Relaxed surfaces of Zr3Ta3N (Fd-3m)

Miller indices refer to the conventional cell with roughly a = 12.7 Å. A slab's termination, or an adsorbate's site, needn't be the most stable one. Unless it was free, the lattice is the bulk crystal's, which may come from another functional.

A (111) slab (4 N, 12 Ta and 12 Zr atoms), relaxed in RPBE with the first 16 atoms held:
28
Lattice="9.0046 0 0 -4.5023 7.7982 0 0 0 20.6441" pbc="T T F"
Zr 0.653 2.976 6.396
Zr 3.85 2.976 6.396
Zr 2.251 5.745 6.396
Ta 6.753 1.3 6.654
N 2.251 1.374 6.701
N 0.064 5.162 6.701
N 4.438 5.162 6.701
Zr -2.251 4.538 7.193
Zr -3.949 7.479 7.193
Zr -0.554 7.479 7.193
Ta -0.75 2.166 8.83
Ta 5.252 2.166 8.83
Ta 2.251 7.364 8.83
Zr 2.251 1.983 8.96
Zr 0.591 4.857 8.96
Zr 3.911 4.857 8.96
Ta -2.251 6.498 9.448
N 2.251 3.899 10.341
Ta -2.251 3.906 10.362
Ta -4.496 7.795 10.362
Ta -0.006 7.795 10.362
Ta 6.753 1.3 11.341
Zr 0.587 2.938 11.505
Zr 3.915 2.938 11.505
Zr 2.251 5.82 11.505
Ta 2.251 0.333 11.973
Ta -0.838 5.682 11.973
Ta 5.34 5.682 11.973

A (111) slab (4 N, 12 Ta and 12 Zr atoms), relaxed in RPBE with the first 12 atoms held:
28
Lattice="9.0046 0 0 -4.5023 7.7982 0 0 0 20.6441" pbc="T T F"
Ta 2.251 0.329 6.173
Ta -0.84 5.684 6.173
Ta 5.343 5.684 6.173
Zr 0.584 2.937 6.637
Zr 3.918 2.937 6.637
Zr 2.251 5.824 6.637
Ta 6.753 1.3 6.796
Ta 0 0 7.782
Ta 4.502 0 7.782
Ta -2.251 3.899 7.782
N 2.251 3.899 7.782
Ta -2.251 6.498 8.702
Zr 2.251 1.928 9.148
Zr 0.544 4.885 9.148
Zr 3.958 4.885 9.148
Ta -0.769 2.155 9.346
Ta 5.271 2.155 9.346
Ta 2.251 7.386 9.346
Zr -2.251 4.54 10.957
Zr -3.947 7.478 10.957
Zr -0.555 7.478 10.957
N 2.251 1.368 11.433
N 0.059 5.165 11.433
N 4.443 5.165 11.433
Ta 6.753 1.3 11.533
Zr 0.662 2.982 11.728
Zr 3.84 2.982 11.728
Zr 2.251 5.734 11.728

A (111) slab with O added as an adsorbate (4 N, 1 O, 12 Ta and 12 Zr atoms), relaxed in RPBE with the first 16 atoms held:
29
Lattice="9.0046 0 0 -4.5023 7.7982 0 0 0 20.6441" pbc="T T F"
Zr 0.653 2.976 6.396
Zr 3.85 2.976 6.396
Zr 2.251 5.745 6.396
Ta 6.753 1.3 6.654
N 2.251 1.374 6.701
N 0.064 5.162 6.701
N 4.438 5.162 6.701
Zr -2.251 4.538 7.193
Zr -3.949 7.479 7.193
Zr -0.554 7.479 7.193
Ta -0.75 2.166 8.83
Ta 5.252 2.166 8.83
Ta 2.251 7.364 8.83
Zr 2.251 1.983 8.96
Zr 0.591 4.857 8.96
Zr 3.911 4.857 8.96
Ta -2.236 6.507 9.45
N 2.258 3.903 10.341
Ta 6.734 3.919 10.383
Ta -0.014 7.79 10.361
Ta 4.51 7.772 10.383
Ta 6.738 1.291 11.322
Zr 0.533 2.907 11.482
Zr 3.897 2.979 11.575
Zr 2.277 5.784 11.574
Ta 2.264 0.365 11.966
Ta -0.803 5.678 11.966
Ta 5.387 5.709 12.087
O 3.758 4.77 12.775

A (111) slab with O added as an adsorbate (4 N, 1 O, 12 Ta and 12 Zr atoms), relaxed in RPBE with the first 16 atoms held:
29
Lattice="9.0046 0 0 -4.5023 7.7982 0 0 0 20.6441" pbc="T T F"
Zr 0.653 2.976 6.396
Zr 3.85 2.976 6.396
Zr 2.251 5.745 6.396
Ta 6.753 1.3 6.654
N 2.251 1.374 6.701
N 0.064 5.162 6.701
N 4.438 5.162 6.701
Zr -2.251 4.538 7.193
Zr -3.949 7.479 7.193
Zr -0.554 7.479 7.193
Ta -0.75 2.166 8.83
Ta 5.252 2.166 8.83
Ta 2.251 7.364 8.83
Zr 2.251 1.983 8.96
Zr 0.591 4.857 8.96
Zr 3.911 4.857 8.96
Ta -2.25 6.499 9.429
N 2.252 3.899 10.306
Ta -2.251 3.923 10.391
Ta -4.481 7.786 10.39
Ta -0.02 7.787 10.392
Ta 6.755 1.3 11.319
Zr 0.625 2.959 11.539
Zr 3.88 2.96 11.539
Zr 2.252 5.778 11.539
Ta 2.252 0.44 11.957
Ta -0.742 5.628 11.956
Ta 5.248 5.629 11.957
O -2.249 6.498 13.07
